Relaxed crystal structures

Ti5Bi3 (P63/mcm), relaxed in PBEsol:
{"group": "P6_3/mcm", "cell": {"a": 8.17, "c": 5.495}, "sites": [["Ti", "4d", "1/3", "2/3", 0], ["Ti", "6g", 0.2559, 0, 0.25], ["Bi", "6g", 0.6172, 0, 0.25]]}

Ti5Sb3 (P63/mcm), relaxed in PBEsol:
{"group": "P6_3/mcm", "cell": {"a": 7.95, "c": 5.373}, "sites": [["Ti", "4d", "1/3", "2/3", 0], ["Ti", "6g", 0.2527, 0, 0.25], ["Sb", "6g", 0.6141, 0, 0.25]]}
